Relaxed structures from a DFT study of a regular Ge-Ge bond near the interface of GeO2 on Ge(001)

They can include metastable forms and reference structures, such as a clean host or a free molecule. Learned potentials proposed many of the starting structures, and made any amorphous part.

A reaction's end (Ge124H7O63, charge +1), relaxed in r2SCAN:
194
Lattice="11.3532 0 0 0 11.3532 0 0.4811 -0.3806 28.5721" pbc="T T T"
O 5.019 4.807 0.082
H 4.375 9.26 0.057
O 5.782 0.557 0.583
O 3.16 2.823 0.8
O 8.567 8.219 0.764
H 11.142 5.422 1.018
Ge 7.202 1.371 1.306
Ge 2.026 7.449 1.281
Ge 9.75 9.472 1.267
Ge 1.97 1.648 1.426
Ge 4.279 4.024 1.492
Ge 10.182 4.352 1.529
Ge 3.871 9.169 1.48
Ge 7.447 7.109 1.654
Ge 0.184 8.41 2.636
Ge 8.606 11.19 2.625
Ge 0.184 2.745 2.749
Ge 2.944 5.633 2.727
Ge 3.056 11.18 2.693
Ge 5.91 2.792 2.822
Ge 5.736 8.354 2.857
Ge 8.741 5.593 3.018
Ge 4.491 1.256 4.149
Ge 10.073 1.258 4.076
Ge 1.523 9.882 4.134
Ge 1.557 4.198 4.181
Ge 10.218 7.05 4.25
Ge 7.195 9.862 4.158
Ge 7.259 4.167 4.308
Ge 4.394 6.903 4.267
Ge 3.026 2.727 5.523
Ge 8.711 2.688 5.589
Ge 2.961 8.422 5.568
Ge 8.683 8.46 5.558
Ge 0.117 11.256 5.58
Ge 5.861 11.258 5.647
Ge 5.814 5.544 5.704
Ge 0.206 5.588 5.669
Ge 1.575 1.335 6.957
Ge 7.291 1.311 7.05
Ge 10.108 4.142 7.017
Ge 7.276 7.028 6.998
Ge 4.406 9.823 7.003
Ge 10.073 9.846 7.036
Ge 4.4 4.101 7.059
Ge 1.609 7.006 7.065
Ge 2.984 -0.089 8.385
Ge 0.191 2.739 8.426
Ge 8.676 5.585 8.4
Ge 0.151 8.414 8.442
Ge 5.848 8.422 8.428
Ge 8.685 -0.098 8.483
Ge 5.854 2.714 8.457
Ge 3.014 5.566 8.472
Ge 4.399 1.3 9.84
Ge 7.272 4.179 9.831
Ge 1.597 9.839 9.824
Ge 10.138 1.325 9.865
Ge 1.584 4.145 9.887
Ge 4.457 6.991 9.864
Ge 10.076 6.984 9.854
Ge 7.245 9.835 9.886
Ge 8.717 2.789 11.231
Ge 3.033 8.442 11.246
Ge 0.206 -0.117 11.263
Ge 5.782 -0.111 11.276
Ge 3.026 2.722 11.296
Ge 5.855 5.558 11.281
Ge 11.499 5.575 11.273
Ge 8.668 8.404 11.293
Ge 7.22 1.395 12.56
Ge 1.6 7.019 12.624
Ge 1.632 1.261 12.712
Ge 4.436 4.16 12.725
Ge 10.109 4.164 12.73
Ge 7.233 6.982 12.715
Ge 10.137 9.828 12.674
Ge 4.392 9.836 12.764
Ge 8.632 -0.029 13.895
Ge 5.884 2.736 14.123
Ge 11.574 2.69 14.075
Ge 2.968 5.604 14.072
Ge 8.675 5.607 14.135
Ge 0.251 8.412 14.11
Ge 5.788 8.377 14.155
Ge 3.006 -0.11 14.267
Ge 7.331 9.857 15.333
Ge 10.066 1.268 15.377
Ge 1.645 4.11 15.483
Ge 10.198 6.963 15.508
Ge 4.556 1.275 15.615
Ge 7.28 4.177 15.567
Ge 4.273 7.007 15.614
Ge 1.565 9.793 15.743
Ge 9.215 8.934 16.55
Ge 10.887 10.789 16.734
Ge 8.979 2.92 16.805
Ge 6.046 -0.201 16.899
Ge 3.372 3.025 16.884
Ge 11.374 5.285 16.852
Ge 5.642 5.451 16.879
Ge 2.969 8.406 17.281
O 10.139 4.122 17.372
O 4.481 4.266 17.544
H 6.929 0.635 17.825
H 0.604 5.764 18.169
O 6.398 6.434 18.173
O 8.524 8.722 18.201
O 2.617 2.346 18.337
O 10.665 0.182 18.363
O 8.475 2.203 18.358
Ge 4.72 9.731 18.369
O 2.127 7.506 18.704
O 3.904 11.029 19.254
O 6.652 3.891 19.547
O 5.545 8.759 19.628
Ge 6.296 7.188 19.745
O 0.965 9.813 19.657
Ge 8.181 3.059 19.837
O 10.689 7.416 19.768
Ge 9.093 8.429 19.789
Ge 10.941 10.877 19.937
Ge 2.567 2.874 19.993
Ge 1.113 8.127 19.967
O 0.996 3.602 20.193
O 9.51 4.127 20.243
O 3.737 4.129 20.323
H 10.649 6.612 20.38
O 7.899 7.423 20.51
O 9.641 9.865 20.595
Ge 5.41 4.38 20.705
Ge 3.939 0.196 20.907
O 5.53 6.115 20.902
O 11.337 0.812 20.997
O 2.779 1.492 21.04
O 8.008 1.945 21.172
Ge 10.966 3.93 21.186
O 5.561 0.72 21.291
O 11.145 5.623 21.649
O 1.35 7.814 21.653
O 3.494 10.174 21.879
Ge 6.525 1.918 22.114
O 5.826 3.529 22.177
O 10.784 2.933 22.593
O 5.68 8.367 22.577
Ge 11.172 1.221 22.697
Ge 0.495 6.76 22.806
Ge 4.412 9.452 23.176
O 9.915 0.228 23.319
O 10.424 7.492 23.535
O 3.391 2.801 23.563
O 1.238 0.999 23.683
O 6.917 1.526 23.747
O 7.719 6.398 23.703
Ge 6.128 7.154 23.792
O 1.732 6.179 23.875
H 3.971 3.459 23.965
O 4.698 6.102 23.98
O 3.223 8.571 24.107
O 5.005 10.799 24.116
Ge 6.528 0.085 24.647
Ge 2.118 2.213 24.596
Ge 9.245 6.697 24.613
Ge 3.211 6.886 24.572
O 7.905 10.355 24.624
O 1.039 3.539 24.927
Ge 9.482 -0.252 24.958
O 10.116 5.229 25.011
O 6.055 8.232 25.179
O 10.521 9.793 25.449
H 9.433 0.904 25.931
O 2.852 1.471 25.991
Ge 11.25 4.295 25.99
O 8.766 7.627 26.023
O 6.381 0.667 26.288
O 3.089 6.642 26.291
Ge 7.117 8.013 26.541
O 1.705 10.177 26.451
O 10.364 3 26.772
O 0.471 7.716 26.795
Ge 11.523 9.432 26.82
Ge 2.664 0.126 27.076
O 0.821 5.114 27.233
O 6.41 6.602 27.27
Ge 1.721 6.631 27.427
O 6.945 9.464 27.497
O 4.195 10.725 27.467
O 8.145 4.38 27.633
Ge 5.932 10.922 27.563
Ge 9.353 3.227 28.207
O 10.773 9.885 28.339
Ge 6.954 5.405 28.437
O 1.777 0.645 28.49
O 8.575 1.664 28.495

A reaction's end (Ge124H7O63, charge +1), relaxed in r2SCAN:
194
Lattice="11.3532 0 0 0 11.3532 0 0.4811 -0.3806 28.5721" pbc="T T T"
O 5.01 4.823 0.102
H 4.359 9.274 0.062
O 5.78 0.575 0.588
O 3.16 2.825 0.818
O 8.573 8.226 0.784
H 11.143 5.428 1.019
Ge 7.207 1.372 1.311
Ge 2.029 7.441 1.287
Ge 9.757 9.472 1.304
Ge 1.967 1.65 1.435
Ge 4.279 4.027 1.507
Ge 10.18 4.358 1.53
Ge 3.865 9.168 1.487
Ge 7.449 7.11 1.659
Ge 8.601 11.189 2.643
Ge 2.942 5.633 2.741
Ge 0.191 8.4 2.655
Ge 3.053 11.179 2.701
Ge 0.179 2.748 2.753
Ge 5.914 2.791 2.83
Ge 5.734 8.354 2.86
Ge 8.742 5.595 3.025
Ge 10.07 1.26 4.085
Ge 1.523 9.88 4.146
Ge 4.489 1.256 4.155
Ge 1.552 4.197 4.189
Ge 7.188 9.86 4.168
Ge 7.259 4.168 4.316
Ge 4.394 6.905 4.275
Ge 10.216 7.046 4.265
Ge 3.022 2.725 5.53
Ge 8.709 2.688 5.598
Ge 2.96 8.421 5.577
Ge 8.677 8.458 5.568
Ge 0.112 11.255 5.588
Ge 5.812 5.544 5.71
Ge 0.202 5.583 5.682
Ge 5.854 11.255 5.656
Ge 1.571 1.333 6.965
Ge 10.103 4.137 7.028
Ge 7.269 7.026 7.009
Ge 4.402 9.821 7.014
Ge 10.069 9.845 7.043
Ge 7.287 1.308 7.056
Ge 4.396 4.099 7.065
Ge 1.608 7.003 7.072
Ge 2.978 -0.092 8.393
Ge 0.183 2.732 8.437
Ge 8.669 5.581 8.406
Ge 0.146 8.41 8.447
Ge 5.84 8.418 8.44
Ge 8.68 -0.101 8.492
Ge 5.849 2.71 8.461
Ge 3.011 5.563 8.481
Ge 4.395 1.296 9.845
Ge 7.265 4.175 9.835
Ge 1.59 9.835 9.829
Ge 10.131 1.319 9.879
Ge 1.58 4.14 9.892
Ge 4.448 6.988 9.88
Ge 10.073 6.978 9.857
Ge 7.241 9.829 9.893
Ge 8.708 2.788 11.24
Ge 0.202 -0.126 11.274
Ge 5.777 -0.117 11.281
Ge 3.019 2.716 11.3
Ge 5.851 5.55 11.288
Ge 11.491 5.566 11.278
Ge 3.015 8.438 11.261
Ge 8.666 8.393 11.296
Ge 7.206 1.394 12.567
Ge 1.579 7.009 12.638
Ge 1.628 1.256 12.719
Ge 4.421 4.158 12.728
Ge 10.107 4.156 12.74
Ge 7.238 6.968 12.718
Ge 10.13 9.815 12.68
Ge 4.384 9.833 12.767
Ge 8.634 -0.028 13.887
Ge 5.862 2.732 14.128
Ge 11.573 2.683 14.085
Ge 2.958 5.6 14.079
Ge 5.777 8.355 14.139
Ge 11.582 8.396 14.142
Ge 8.673 5.591 14.152
Ge 2.999 -0.114 14.275
Ge 7.301 9.86 15.299
Ge 10.069 1.252 15.383
Ge 1.639 4.108 15.494
Ge 4.527 1.29 15.633
Ge 7.271 4.155 15.565
Ge 10.199 6.91 15.567
Ge 4.279 6.999 15.61
Ge 1.589 9.764 15.748
Ge 9.237 8.959 16.452
Ge 10.927 10.781 16.733
Ge 8.95 2.878 16.799
Ge 6.006 -0.218 16.88
Ge 3.35 3.041 16.927
Ge 11.377 5.232 16.919
Ge 5.649 5.444 16.869
Ge 2.977 8.368 17.29
O 10.122 4.067 17.353
O 4.494 4.267 17.553
H 6.921 0.582 17.818
O 6.417 6.476 18.123
O 8.446 2.156 18.344
H 0.599 5.637 18.256
O 8.511 8.984 18.283
O 10.606 0.033 18.395
O 2.539 2.432 18.379
Ge 4.709 9.72 18.38
H 8.137 9.864 18.461
O 2.131 7.43 18.624
O 3.96 11.068 19.246
O 10.713 7.499 19.341
O 6.721 3.923 19.549
O 5.666 8.8 19.592
Ge 6.342 7.191 19.718
O 1.094 9.759 19.686
Ge 8.225 3.034 19.833
Ge 1.009 8.017 19.836
Ge 9.27 8.324 19.852
Ge 11.05 10.777 19.964
Ge 2.583 2.924 20.056
O 9.595 4.041 20.192
O 3.811 4.134 20.311
O 1.077 3.717 20.392
O 7.977 7.353 20.416
Ge 5.474 4.395 20.708
O 9.716 9.803 20.65
Ge 3.965 0.215 20.911
O 5.569 6.138 20.879
O 11.438 0.754 20.97
O 2.814 1.514 21.055
O 8.023 1.917 21.159
O 5.584 0.738 21.303
Ge 10.95 3.912 21.289
O 1.256 7.647 21.516
O 3.528 10.183 21.863
O 10.932 5.479 22.006
Ge 6.558 1.928 22.124
O 5.884 3.55 22.184
O 10.694 2.791 22.593
O 5.708 8.394 22.583
Ge 11.216 1.129 22.673
Ge 0.447 6.739 22.804
Ge 4.438 9.48 23.175
O 10.021 0.039 23.262
O 3.402 2.827 23.582
O 10.45 7.567 23.601
O 1.282 0.982 23.677
O 7.727 6.434 23.712
O 6.968 1.535 23.751
Ge 6.135 7.179 23.805
O 1.728 6.24 23.881
H 3.94 3.523 23.981
O 4.694 6.139 23.978
O 3.238 8.617 24.102
O 5.027 10.834 24.11
Ge 2.112 2.227 24.591
Ge 9.258 6.735 24.623
Ge 3.204 6.931 24.564
O 7.919 10.36 24.626
Ge 6.553 0.1 24.654
Ge 9.514 -0.27 24.919
O 1.006 3.54 24.888
O 10.088 5.259 25.073
O 6.047 8.254 25.195
O 10.487 9.784 25.537
H 9.489 0.968 25.788
O 2.83 1.5 26.005
Ge 11.253 4.309 25.984
O 8.754 7.636 26.049
O 6.399 0.677 26.296
O 3.096 6.703 26.292
O 1.701 10.187 26.465
Ge 7.11 8.024 26.554
O 10.378 3.011 26.783
O 0.46 7.724 26.877
Ge 11.528 9.443 26.874
Ge 2.659 0.144 27.078
O 0.866 5.104 27.215
O 6.398 6.612 27.286
Ge 1.737 6.633 27.429
O 6.931 9.47 27.52
O 4.194 10.751 27.469
O 8.129 4.365 27.644
Ge 5.932 10.936 27.567
Ge 9.356 3.229 28.207
Ge 6.951 5.41 28.441
O 10.807 9.909 28.404
O 1.776 0.655 28.498
O 8.594 1.659 28.508

A reaction's end (Ge124H7O63, charge +1), relaxed in r2SCAN:
194
Lattice="11.3532 0 0 0 11.3532 0 0.4811 -0.3806 28.5721" pbc="T T T"
O 5.009 4.824 0.109
H 4.357 9.271 0.061
O 5.783 0.568 0.595
O 3.162 2.823 0.824
O 8.576 8.225 0.789
H 11.146 5.422 1.021
Ge 7.21 1.367 1.313
Ge 2.029 7.435 1.283
Ge 9.76 9.471 1.307
Ge 1.969 1.647 1.439
Ge 4.281 4.025 1.512
Ge 10.181 4.353 1.527
Ge 3.864 9.163 1.485
Ge 7.452 7.106 1.657
Ge 8.603 11.186 2.647
Ge 2.943 5.632 2.744
Ge 0.194 8.396 2.655
Ge 3.055 11.175 2.7
Ge 0.18 2.746 2.754
Ge 5.917 2.787 2.832
Ge 5.735 8.35 2.857
Ge 8.744 5.59 3.023
Ge 10.072 1.259 4.086
Ge 1.526 9.877 4.146
Ge 4.491 1.251 4.155
Ge 1.553 4.194 4.19
Ge 7.188 9.855 4.168
Ge 7.262 4.166 4.316
Ge 4.397 6.903 4.275
Ge 10.218 7.041 4.263
Ge 3.023 2.721 5.529
Ge 8.711 2.685 5.599
Ge 2.963 8.419 5.577
Ge 8.677 8.451 5.566
Ge 0.117 11.254 5.587
Ge 5.815 5.542 5.709
Ge 0.203 5.579 5.682
Ge 5.855 11.251 5.657
Ge 1.576 1.331 6.969
Ge 10.106 4.133 7.03
Ge 7.272 7.021 7.013
Ge 4.404 9.817 7.016
Ge 10.068 9.843 7.034
Ge 7.288 1.305 7.054
Ge 4.398 4.097 7.062
Ge 1.609 7.001 7.07
Ge 2.984 -0.095 8.398
Ge 0.187 2.73 8.441
Ge 8.671 5.573 8.411
Ge 0.143 8.41 8.436
Ge 5.842 8.414 8.443
Ge 8.683 -0.105 8.485
Ge 5.849 2.708 8.457
Ge 3.013 5.561 8.476
Ge 4.402 1.297 9.849
Ge 7.264 4.165 9.838
Ge 1.584 9.831 9.822
Ge 10.13 1.311 9.875
Ge 1.584 4.143 9.893
Ge 4.447 6.983 9.88
Ge 10.075 6.981 9.851
Ge 7.245 9.83 9.891
Ge 8.703 2.768 11.239
Ge 3.003 8.432 11.249
Ge 0.202 -0.13 11.273
Ge 5.791 -0.114 11.283
Ge 3.024 2.719 11.3
Ge 5.85 5.543 11.289
Ge 11.498 5.581 11.271
Ge 8.665 8.391 11.294
Ge 7.222 1.378 12.601
Ge 1.627 1.257 12.712
Ge 4.43 4.149 12.737
Ge 10.105 4.16 12.704
Ge 1.584 7.013 12.655
Ge 7.234 6.97 12.714
Ge 4.373 9.835 12.736
Ge 10.138 9.803 12.682
Ge 8.65 -0.068 13.921
Ge 5.865 2.723 14.15
Ge 11.578 2.713 14.052
Ge 2.965 5.596 14.083
Ge 8.673 5.574 14.127
Ge 5.739 8.348 14.111
Ge 11.578 8.403 14.156
Ge 3.023 -0.098 14.257
Ge 7.224 9.865 15.288
Ge 10.046 1.328 15.354
Ge 1.645 4.102 15.491
Ge 10.225 6.867 15.537
Ge 7.26 4.178 15.575
Ge 4.268 7.005 15.618
Ge 4.538 1.273 15.662
Ge 1.657 9.744 15.727
Ge 8.873 8.626 16.522
H 10.105 9.8 16.456
Ge 11.198 11.077 16.732
Ge 8.931 2.912 16.816
Ge 6.019 -0.216 16.928
Ge 3.351 3.033 16.926
Ge 11.392 5.22 16.925
Ge 5.642 5.465 16.889
Ge 2.997 8.371 17.325
O 10.131 4.069 17.37
O 4.493 4.264 17.539
H 6.962 0.612 17.797
O 6.396 6.49 18.147
O 8.431 8.879 18.201
O 8.449 2.161 18.347
H 0.62 5.642 18.251
O 10.746 0.158 18.374
O 2.527 2.447 18.38
Ge 4.721 9.729 18.426
O 2.117 7.42 18.61
O 10.696 7.494 19.313
O 3.946 11.083 19.26
O 6.727 3.918 19.552
O 1.097 9.747 19.628
Ge 9.217 8.376 19.691
O 5.554 8.763 19.666
Ge 8.229 3.031 19.845
Ge 6.361 7.214 19.753
Ge 0.97 8.008 19.813
Ge 11.071 10.784 19.938
Ge 2.592 2.946 20.059
O 9.608 4.029 20.193
O 3.826 4.153 20.292
O 1.087 3.74 20.4
O 7.979 7.422 20.437
O 9.718 9.829 20.536
Ge 5.487 4.402 20.717
Ge 3.961 0.23 20.927
O 5.606 6.136 20.91
O 11.491 0.728 20.977
O 2.831 1.546 21.067
O 8.029 1.918 21.17
O 5.587 0.727 21.32
Ge 10.955 3.909 21.299
O 1.235 7.649 21.497
O 3.507 10.209 21.887
O 10.921 5.46 22.044
Ge 6.561 1.924 22.13
O 5.877 3.541 22.188
O 10.702 2.768 22.586
O 5.696 8.406 22.589
Ge 11.231 1.109 22.669
Ge 0.434 6.75 22.793
Ge 4.428 9.492 23.184
O 10.036 0.015 23.252
O 3.405 2.828 23.596
O 10.449 7.571 23.615
O 1.286 0.977 23.694
O 7.716 6.431 23.716
O 6.971 1.536 23.759
Ge 6.126 7.184 23.801
O 1.72 6.254 23.871
H 3.938 3.528 23.994
O 4.684 6.145 23.976
O 3.23 8.628 24.113
O 5.024 10.838 24.128
Ge 2.11 2.231 24.599
Ge 9.249 6.735 24.62
Ge 3.194 6.938 24.558
O 7.92 10.36 24.63
Ge 6.555 0.101 24.659
Ge 9.518 -0.272 24.909
O 1.003 3.546 24.887
O 10.066 5.254 25.086
O 6.039 8.252 25.198
O 10.482 9.786 25.549
H 9.498 0.976 25.765
O 2.821 1.51 26.021
Ge 11.245 4.311 25.98
O 8.749 7.634 26.049
O 6.405 0.677 26.304
O 3.087 6.703 26.287
O 1.703 10.184 26.474
Ge 7.105 8.022 26.552
O 10.38 3.008 26.784
O 11.805 7.727 26.895
Ge 11.526 9.446 26.881
Ge 2.658 0.145 27.083
O 0.857 5.105 27.215
O 6.395 6.612 27.291
Ge 1.731 6.631 27.425
O 6.925 9.464 27.525
O 4.194 10.756 27.48
O 8.125 4.357 27.647
Ge 5.933 10.934 27.57
Ge 9.356 3.224 28.205
Ge 6.951 5.408 28.44
O 10.808 9.915 28.413
O 1.775 0.651 28.507
O 8.599 1.652 28.512

A reaction's end (Ge124H7O63, charge +1), relaxed in r2SCAN:
194
Lattice="11.3532 0 0 0 11.3532 0 0.4811 -0.3806 28.5721" pbc="T T T"
O 5.014 4.818 0.104
H 4.36 9.274 0.066
O 5.787 0.573 0.584
O 3.159 2.827 0.822
O 8.571 8.229 0.786
H 11.144 5.43 1.034
Ge 7.209 1.374 1.31
Ge 2.029 7.441 1.29
Ge 9.756 9.473 1.305
Ge 1.965 1.653 1.439
Ge 4.28 4.027 1.511
Ge 10.179 4.358 1.532
Ge 3.864 9.17 1.49
Ge 7.447 7.112 1.658
Ge 8.6 11.191 2.644
Ge 2.942 5.634 2.744
Ge 0.188 8.399 2.655
Ge 3.048 11.18 2.703
Ge 0.176 2.749 2.757
Ge 5.912 2.789 2.832
Ge 5.732 8.354 2.862
Ge 8.736 5.594 3.025
Ge 10.066 1.261 4.088
Ge 1.518 9.881 4.148
Ge 4.485 1.256 4.157
Ge 1.549 4.199 4.192
Ge 7.185 9.862 4.17
Ge 7.255 4.168 4.318
Ge 4.391 6.906 4.278
Ge 10.211 7.046 4.265
Ge 3.018 2.727 5.532
Ge 8.704 2.688 5.601
Ge 2.955 8.422 5.579
Ge 8.673 8.459 5.569
Ge 0.108 11.256 5.591
Ge 5.807 5.545 5.713
Ge 0.198 5.584 5.684
Ge 5.849 11.256 5.658
Ge 1.564 1.337 6.968
Ge 10.098 4.139 7.029
Ge 7.264 7.028 7.01
Ge 4.395 9.822 7.015
Ge 10.062 9.847 7.046
Ge 7.281 1.309 7.059
Ge 4.39 4.102 7.069
Ge 1.601 7.006 7.075
Ge 2.971 -0.091 8.392
Ge 0.177 2.737 8.441
Ge 8.664 5.582 8.407
Ge 5.832 8.419 8.442
Ge 11.492 8.412 8.449
Ge 8.672 -0.1 8.496
Ge 5.844 2.713 8.463
Ge 3.004 5.567 8.484
Ge 4.387 1.299 9.842
Ge 7.258 4.18 9.839
Ge 1.582 9.838 9.83
Ge 10.121 1.325 9.881
Ge 1.571 4.148 9.898
Ge 4.442 6.99 9.885
Ge 10.064 6.979 9.86
Ge 7.231 9.828 9.896
Ge 8.698 2.793 11.245
Ge 0.192 -0.121 11.272
Ge 5.763 -0.116 11.28
Ge 3.016 2.723 11.297
Ge 5.845 5.554 11.296
Ge 11.483 5.577 11.287
Ge 3.007 8.442 11.261
Ge 8.651 8.388 11.299
Ge 7.191 1.397 12.564
Ge 1.573 7.023 12.649
Ge 1.624 1.262 12.709
Ge 4.417 4.158 12.734
Ge 10.094 4.165 12.745
Ge 7.227 6.968 12.737
Ge 10.118 9.814 12.671
Ge 4.372 9.834 12.769
Ge 8.607 -0.043 13.871
Ge 5.844 2.717 14.138
Ge 11.58 2.699 14.074
Ge 2.952 5.603 14.079
Ge 11.558 8.407 14.145
Ge 8.674 5.598 14.177
Ge 5.767 8.369 14.152
Ge 2.99 -0.1 14.27
Ge 10.052 1.261 15.334
Ge 7.297 9.868 15.315
Ge 1.627 4.122 15.498
Ge 7.233 4.163 15.574
Ge 4.251 7.016 15.614
Ge 10.175 6.96 15.583
Ge 4.516 1.273 15.652
Ge 1.573 9.79 15.742
Ge 9.117 8.917 16.592
Ge 10.84 10.738 16.662
Ge 8.955 2.893 16.764
Ge 6.018 -0.214 16.903
Ge 3.328 3.031 16.921
Ge 11.365 5.273 16.904
Ge 5.614 5.453 16.877
O 10.111 4.088 17.318
Ge 2.952 8.404 17.289
O 4.473 4.256 17.549
H 6.896 0.637 17.821
O 6.421 6.412 18.148
O 8.402 8.906 18.231
H 0.588 5.638 18.253
O 8.703 2.051 18.372
O 2.508 2.42 18.372
Ge 4.715 9.708 18.384
O 10.541 0.167 18.452
H 9.826 0.886 18.459
O 2.087 7.495 18.627
O 3.93 11.041 19.245
O 10.659 7.513 19.341
O 6.781 3.78 19.48
O 5.506 8.705 19.631
O 0.953 9.822 19.568
Ge 6.341 7.174 19.725
Ge 9.163 8.367 19.706
Ge 8.299 2.959 19.844
Ge 0.924 8.067 19.806
Ge 2.606 2.891 20.053
Ge 10.953 10.785 20.076
O 9.631 4.006 20.205
O 3.881 4.05 20.284
O 1.122 3.711 20.43
O 7.94 7.396 20.446
O 9.628 9.801 20.637
Ge 5.548 4.318 20.653
Ge 3.967 0.186 20.908
O 5.63 6.047 20.865
O 11.384 0.789 21.015
O 2.811 1.48 21.057
O 8.085 1.811 21.138
O 5.599 0.694 21.275
Ge 10.991 3.943 21.305
O 1.192 7.789 21.508
O 10.96 5.537 21.944
O 3.514 10.169 21.872
Ge 6.606 1.853 22.097
O 5.979 3.49 22.132
O 10.712 2.852 22.634
O 5.69 8.355 22.573
Ge 11.204 1.184 22.732
Ge 0.434 6.806 22.774
Ge 4.435 9.454 23.17
O 10.008 0.092 23.309
O 3.425 2.839 23.585
O 10.435 7.581 23.61
O 1.289 1.012 23.698
O 7 1.483 23.732
O 7.721 6.406 23.723
O 1.724 6.263 23.822
Ge 6.129 7.151 23.801
H 3.955 3.548 23.971
O 4.685 6.117 23.982
O 3.242 8.61 24.122
O 5.037 10.815 24.089
Ge 2.14 2.251 24.607
Ge 9.253 6.729 24.622
Ge 3.193 6.917 24.552
O 7.928 10.326 24.642
Ge 6.56 0.066 24.65
O 1.044 3.568 24.915
Ge 9.506 -0.279 24.957
O 10.096 5.255 25.059
O 6.046 8.239 25.183
O 10.505 9.78 25.536
H 9.455 0.937 25.855
O 2.857 1.506 26.011
Ge 11.252 4.315 25.988
O 8.752 7.627 26.051
O 6.397 0.663 26.284
O 3.076 6.661 26.275
Ge 7.105 8.016 26.547
O 1.707 10.198 26.466
O 10.376 3.01 26.774
O 0.47 7.73 26.879
Ge 11.539 9.446 26.88
Ge 2.667 0.151 27.083
O 0.835 5.113 27.24
O 6.391 6.609 27.285
Ge 1.734 6.628 27.434
O 6.926 9.462 27.513
O 4.197 10.75 27.477
O 8.132 4.37 27.641
Ge 5.935 10.931 27.566
Ge 9.359 3.232 28.204
Ge 6.951 5.41 28.44
O 10.808 9.912 28.405
O 1.776 0.663 28.498
O 8.595 1.663 28.507
